Relaxed surfaces of Ti5BGa3 (P63/mcm)

Miller indices refer to the conventional cell with roughly a = 7.7 Å, c = 5.3 Å. A slab's termination, or an adsorbate's site, needn't be the most stable one. Unless it was free, the lattice is the bulk crystal's, which may come from another functional.

A (10-10) slab (4 B, 12 Ga and 20 Ti atoms), relaxed in r2SCAN:
36
Lattice="5.2982 0 0 0 7.6733 0 0 0 26.6109" pbc="T T F"
Ga 3.974 1.535 7.331
Ga 1.325 6.139 7.331
Ti 0 3.837 7.805
Ti 2.649 3.837 7.805
Ti 1.325 0.927 8.388
Ti 3.974 6.747 8.388
B 0 0 9.945
B 2.649 0 9.945
Ti 3.974 1.814 10
Ga 1.325 3.032 10.001
Ga 3.974 4.641 10.001
Ti 1.325 5.859 10
Ti 1.325 0.883 11.539
Ti 3.974 6.791 11.539
Ti 0 3.837 12.209
Ti 2.649 3.837 12.209
Ga 3.974 1.527 12.625
Ga 1.325 6.147 12.625
Ga 1.325 2.31 13.986
Ga 3.974 5.363 13.986
Ti 0 0 14.402
Ti 2.649 0 14.402
Ti 3.974 2.954 15.072
Ti 1.325 4.719 15.072
Ga 3.974 0.804 16.611
Ti 1.325 2.023 16.611
Ti 3.974 5.65 16.611
Ga 1.325 6.869 16.611
B 0 3.837 16.666
B 2.649 3.837 16.666
Ti 3.974 2.91 18.222
Ti 1.325 4.763 18.222
Ti 0 0 18.806
Ti 2.649 0 18.806
Ga 1.325 2.301 19.28
Ga 3.974 5.372 19.28

A (0001) slab (4 B, 12 Ga and 20 Ti atoms), relaxed in r2SCAN with the first 15 atoms held:
36
Lattice="7.6733 0 0 -3.8366 6.6453 0 0 0 25.2964" pbc="T T F"
Ga 3.04 0 11.324
Ti 5.864 0 11.324
Ti 0.905 1.567 11.324
Ga -1.52 2.633 11.324
Ga 2.317 4.012 11.324
Ti -2.932 5.078 11.324
B 0 0 12.648
Ti 3.837 2.215 12.648
Ti 0 4.43 12.648
Ti 1.809 0 13.973
Ga 4.633 0 13.973
Ti -0.905 1.567 13.973
Ga 1.52 2.633 13.973
Ga -2.317 4.012 13.973
Ti 2.932 5.078 13.973
Ti 3.837 2.215 7.368
Ti 0 4.43 7.368
Ga 4.646 0 8.551
Ga 1.514 2.622 8.551
Ga -2.323 4.023 8.551
Ti 1.88 0 8.829
Ti -0.94 1.628 8.829
Ti 2.897 5.017 8.829
B 0 0 9.916
Ti 3.837 2.215 9.906
Ti 0 4.43 9.906
B 0 0 15.383
Ti 3.837 2.215 15.39
Ti 0 4.43 15.39
Ti 5.765 0 16.445
Ti 0.954 1.652 16.445
Ti -2.883 4.993 16.445
Ga 3.025 0 16.531
Ga -1.513 2.62 16.531
Ga 2.324 4.025 16.531
B 0 0 17.288

A (11-20) slab (6 B, 18 Ga and 30 Ti atoms, net moment 0.7 μB), relaxed in r2SCAN:
54
Lattice="5.2982 0 0 0 13.2905 0 0 0 25.9916" pbc="T T F"
Ti 3.974 0.001 7.442
Ga 3.974 2.618 7.611
Ga 3.974 10.672 7.611
Ti 1.325 1.591 8.289
Ti 1.325 11.703 8.29
Ga 3.974 6.644 8.431
B 0.031 0 9.127
B 2.618 0 9.127
Ti 2.677 4.371 9.168
Ti 5.271 4.371 9.168
Ti 2.679 8.919 9.169
Ti 5.269 8.919 9.169
Ga 1.325 6.646 9.864
Ti 3.974 1.562 10.089
Ti 3.974 11.728 10.09
Ga 1.325 2.63 10.698
Ga 1.325 10.66 10.697
Ti 1.325 0 10.972
Ti 3.974 6.646 11.191
Ga 3.974 4.001 11.499
Ga 3.974 9.289 11.499
Ti 1.325 5.085 12.068
Ti 1.325 8.204 12.068
Ga 3.974 0 12.2
Ti 0 2.203 12.996
Ti 2.649 2.203 12.996
B 0 6.645 12.996
B 2.649 6.645 12.996
Ti 0 11.087 12.996
Ti 2.649 11.087 12.996
Ga 1.325 0 13.792
Ti 3.974 5.085 13.923
Ti 3.974 8.204 13.923
Ga 1.325 4.001 14.493
Ga 1.325 9.289 14.493
Ti 1.325 6.646 14.8
Ti 3.974 0 15.02
Ga 3.974 2.63 15.294
Ga 3.974 10.66 15.294
Ti 1.325 1.562 15.902
Ti 1.325 11.728 15.901
Ga 3.974 6.646 16.128
Ti 0.028 4.371 16.824
Ti 2.621 4.371 16.824
Ti 0.03 8.919 16.823
Ti 2.619 8.919 16.823
B 2.68 0 16.865
B 5.268 0 16.865
Ga 1.325 6.644 17.561
Ti 3.974 1.591 17.702
Ti 3.974 11.703 17.701
Ga 1.325 2.618 18.381
Ga 1.325 10.672 18.381
Ti 1.325 0.001 18.55

A (21-30) slab (10 B, 30 Ga and 50 Ti atoms), relaxed in r2SCAN:
90
Lattice="5.2982 0 0 0 20.3016 0 0 0 28.7272" pbc="T T F"
Ga 3.974 2.337 7.336
Ti 3.974 20.026 7.833
Ti 1.325 1.58 8.131
Ga 3.974 17.414 8.31
Ti 0.025 4.294 8.535
Ti 2.624 4.294 8.535
Ga 1.325 6.633 8.816
Ti 1.325 18.382 8.778
B 0.323 20.291 9.304
B 2.326 20.291 9.304
Ga 3.974 9.491 9.802
Ti 3.974 1.63 9.943
Ga 3.974 13.649 9.885
Ti 3.974 6.843 10.007
Ti 2.673 16.014 10.189
Ti 5.275 16.014 10.189
Ga 1.325 2.865 10.402
Ti 3.974 19.005 10.499
Ti 1.325 8.608 10.627
Ga 3.974 4.322 10.863
Ti 2.678 11.55 11.007
Ti 5.27 11.55 11.007
Ti 1.325 0.35 11.249
Ti 1.325 5.538 11.266
Ga 1.325 13.91 11.292
Ga 1.325 18.011 11.387
B 2.689 7.253 11.784
B 5.258 7.253 11.784
Ga 3.974 0.576 12.357
Ti 3.974 8.981 12.414
Ga 3.974 16.843 12.39
Ti 3.974 14.173 12.588
Ti 0 2.886 12.732
Ti 2.649 2.886 12.732
Ga 1.325 10.112 12.818
Ti 3.974 5.875 13.016
Ti 1.325 15.863 13.172
Ga 3.974 11.627 13.367
Ti 1.325 7.573 13.565
Ti 0 18.87 13.563
Ti 2.649 18.87 13.563
Ti 1.325 12.79 13.744
Ga 1.325 4.948 13.833
Ga 1.325 0.881 13.955
B 0 14.501 14.363
B 2.649 14.501 14.363
Ga 3.974 7.819 14.772
Ga 3.974 3.752 14.894
Ti 3.974 16.212 14.982
Ti 3.974 1.127 15.162
Ti 0 10.132 15.164
Ti 2.649 10.132 15.164
Ga 1.325 17.374 15.359
Ti 3.974 13.14 15.554
Ti 1.325 2.826 15.711
Ga 3.974 18.89 15.909
Ti 0 5.814 15.995
Ti 2.649 5.814 15.995
Ti 1.325 14.828 16.137
Ga 1.325 12.159 16.337
Ti 1.325 20.02 16.313
Ga 1.325 8.124 16.37
B 0.041 1.448 16.943
B 2.608 1.448 16.943
Ga 3.974 10.992 17.34
Ga 3.974 15.092 17.435
Ti 3.974 3.162 17.461
Ti 3.974 8.351 17.479
Ti 0.029 17.452 17.72
Ti 2.62 17.452 17.72
Ga 1.325 4.379 17.864
Ti 3.974 0.094 18.1
Ti 1.325 9.998 18.229
Ga 3.974 5.835 18.325
Ti 0.023 12.987 18.539
Ti 2.626 12.987 18.539
Ti 1.325 1.858 18.72
Ti 1.325 7.071 18.786
Ga 1.325 15.352 18.839
Ga 1.325 19.511 18.924
B 2.974 8.712 19.424
B 4.974 8.712 19.424
Ga 3.974 2.068 19.912
Ti 3.974 10.623 19.949
Ti 2.674 4.407 20.192
Ti 5.273 4.407 20.192
Ga 1.325 11.589 20.418
Ti 3.974 7.12 20.596
Ti 1.325 8.977 20.894
Ga 1.325 6.364 21.394

A (10-12) slab (10 B, 30 Ga and 50 Ti atoms), relaxed in r2SCAN:
90
Lattice="7.6733 0 0 0 14.3077 0 0 0 27.0039" pbc="T T F"
Ga 1.488 2.992 7.748
Ga 2.317 10.147 7.769
B 7.634 0.305 8.009
Ti 7.575 5.05 8.138
Ti 3.957 12.152 8.106
Ti 6.716 2.16 8.195
Ti 4.691 9.138 8.243
Ga 6.807 7.597 8.466
Ga 4.678 0.516 8.563
Ti 1.912 0.529 8.731
Ti 1.927 7.713 8.822
Ti 3.882 3.001 8.902
Ti 7.626 10.021 8.956
Ga 2.291 5.135 9.448
Ti 4.749 6.196 9.385
Ga 1.56 12.236 9.422
Ti 6.752 13.305 9.38
B 0.015 0.963 9.743
B 3.797 8.089 9.848
Ga 5.383 11.042 10.022
Ga 6.137 3.965 10.094
Ti 0.884 2.904 10.525
Ti 0.013 6.11 10.547
Ti 3.836 13.206 10.521
Ti 2.955 10.048 10.558
Ga 3.089 1.473 11.04
Ti 5.896 1.495 11.072
Ga 0.774 8.643 11.13
Ti 5.645 8.617 11.069
Ti 3.82 4.019 11.409
Ti 0.017 11.183 11.392
Ti 0.903 0.044 11.64
Ti 2.927 7.178 11.713
Ga 5.377 6.19 12.065
Ga 6.144 13.358 12.056
B 0.004 1.985 12.348
B 3.869 9.118 12.346
Ga 1.503 4.884 12.482
Ga 2.339 12.037 12.457
Ti 6.743 3.93 12.905
Ti 4.788 11.083 12.879
Ti 0.036 7.039 13.129
Ti 3.808 14.201 13.097
Ti 1.844 2.452 13.502
Ga 4.633 2.452 13.502
Ti 2.025 9.606 13.502
Ga 6.903 9.606 13.502
Ti 3.808 5.012 13.908
Ti 0.035 12.173 13.875
Ti 6.743 0.975 14.1
Ti 4.787 8.13 14.125
Ga 1.503 0.021 14.522
Ga 2.339 7.175 14.547
B 0.004 2.92 14.656
B 3.868 10.095 14.658
Ga 6.144 5.855 14.948
Ga 5.377 13.022 14.94
Ti 2.927 12.035 15.291
Ti 0.904 4.861 15.365
Ti 3.819 0.886 15.596
Ti 0.017 8.03 15.612
Ti 5.896 3.411 15.932
Ga 0.774 10.57 15.874
Ti 5.645 10.595 15.935
Ga 3.09 3.432 15.964
Ti 2.955 9.166 16.446
Ti 0.885 2 16.48
Ti 3.836 6.007 16.483
Ti 0.013 13.103 16.457
Ga 6.137 0.94 16.91
Ga 5.383 8.17 16.982
B 3.797 11.125 17.157
B 0.016 3.943 17.261
Ti 6.753 5.908 17.625
Ga 1.56 6.978 17.583
Ti 4.749 13.016 17.62
Ga 2.292 14.077 17.558
Ti 7.626 9.191 18.049
Ti 3.883 1.903 18.102
Ti 1.927 11.5 18.183
Ti 1.913 4.376 18.273
Ga 4.677 4.389 18.442
Ga 6.807 11.615 18.538
Ti 6.717 2.745 18.809
Ti 4.691 10.074 18.762
Ti 3.959 7.061 18.899
Ti 7.573 14.164 18.865
B 7.635 4.6 18.996
Ga 2.317 9.064 19.235
Ga 1.49 1.912 19.256

A (11-22) slab (10 B, 30 Ga and 50 Ti atoms, net moment 0.1 μB), relaxed in r2SCAN:
90
Lattice="9.3247 0 0 0 13.2905 0 0 0 24.6946" pbc="T T F"
Ga 0.228 0.001 7.5
Ti 4.967 1.551 7.694
Ti 4.968 11.74 7.694
B 6.45 0.002 7.896
Ti 1.672 2.153 7.903
Ga 9.041 3.932 7.87
Ti 6.351 4.374 7.931
Ti 6.35 8.917 7.93
Ga 9.041 9.357 7.869
Ti 1.671 11.138 7.904
Ga 3.755 3.951 8.176
Ti 3.982 6.645 8.191
Ga 3.753 9.339 8.175
Ti 8.959 6.644 8.254
B 1.876 6.645 8.529
Ga 3.062 0 8.62
Ti 7.801 1.574 8.672
Ti 7.801 11.718 8.672
Ga 6.39 6.646 9.364
Ti 1.665 4.905 9.677
Ti 1.664 8.385 9.676
Ga 5.795 2.69 10
Ga 5.795 10.601 10.001
Ti 5.624 -0.001 10.149
Ti 3.11 2.242 10.123
Ti 7.811 4.511 10.133
B 2.998 6.645 10.088
Ti 7.811 8.782 10.133
Ti 3.111 11.048 10.122
Ti 0.752 0 10.241
B 7.874 0.001 10.248
Ga 0.439 2.602 10.324
Ga 0.44 10.688 10.324
Ti 4.614 5.117 10.727
Ti 4.614 8.174 10.727
Ga 0.013 6.646 10.968
Ga 3.232 0 11.645
Ti 7.822 1.582 11.828
Ti 7.821 11.708 11.827
Ga 2.715 4.001 12.192
Ga 2.714 9.289 12.192
B 0 0 12.347
Ti 4.662 2.137 12.347
Ti 0 4.333 12.347
Ti 2.456 6.645 12.342
B 4.662 6.646 12.347
Ti 0 8.958 12.347
Ti 4.662 11.153 12.347
Ti 6.869 6.645 12.353
Ga 6.61 4.001 12.502
Ga 6.611 9.289 12.503
Ti 1.502 1.582 12.866
Ti 1.503 11.708 12.867
Ga 6.092 0 13.05
Ga 9.312 6.646 13.727
Ti 4.711 5.117 13.968
Ti 4.711 8.174 13.968
B 1.451 0.001 14.447
Ga 8.885 2.602 14.371
Ga 8.885 10.688 14.371
Ti 3.701 -0.001 14.546
Ti 8.572 0 14.454
Ti 6.214 2.242 14.572
Ti 1.514 4.511 14.562
B 6.327 6.645 14.607
Ti 1.514 8.782 14.561
Ti 6.214 11.048 14.573
Ga 3.53 2.69 14.695
Ga 3.53 10.601 14.694
Ti 7.66 4.905 15.018
Ti 7.66 8.385 15.018
Ga 2.934 6.646 15.331
Ti 1.523 1.574 16.022
Ti 1.524 11.718 16.022
Ga 6.263 0 16.075
B 7.448 6.645 16.166
Ti 0.365 6.644 16.441
Ga 5.569 3.951 16.519
Ti 5.342 6.645 16.504
Ga 5.571 9.339 16.52
B 2.875 0.002 16.799
Ti 7.653 2.153 16.791
Ga 0.284 3.932 16.825
Ti 2.974 4.374 16.764
Ti 2.974 8.917 16.764
Ga 0.284 9.357 16.825
Ti 7.653 11.138 16.791
Ti 4.358 1.551 17.001
Ti 4.357 11.74 17.001
Ga 9.096 0.001 17.194
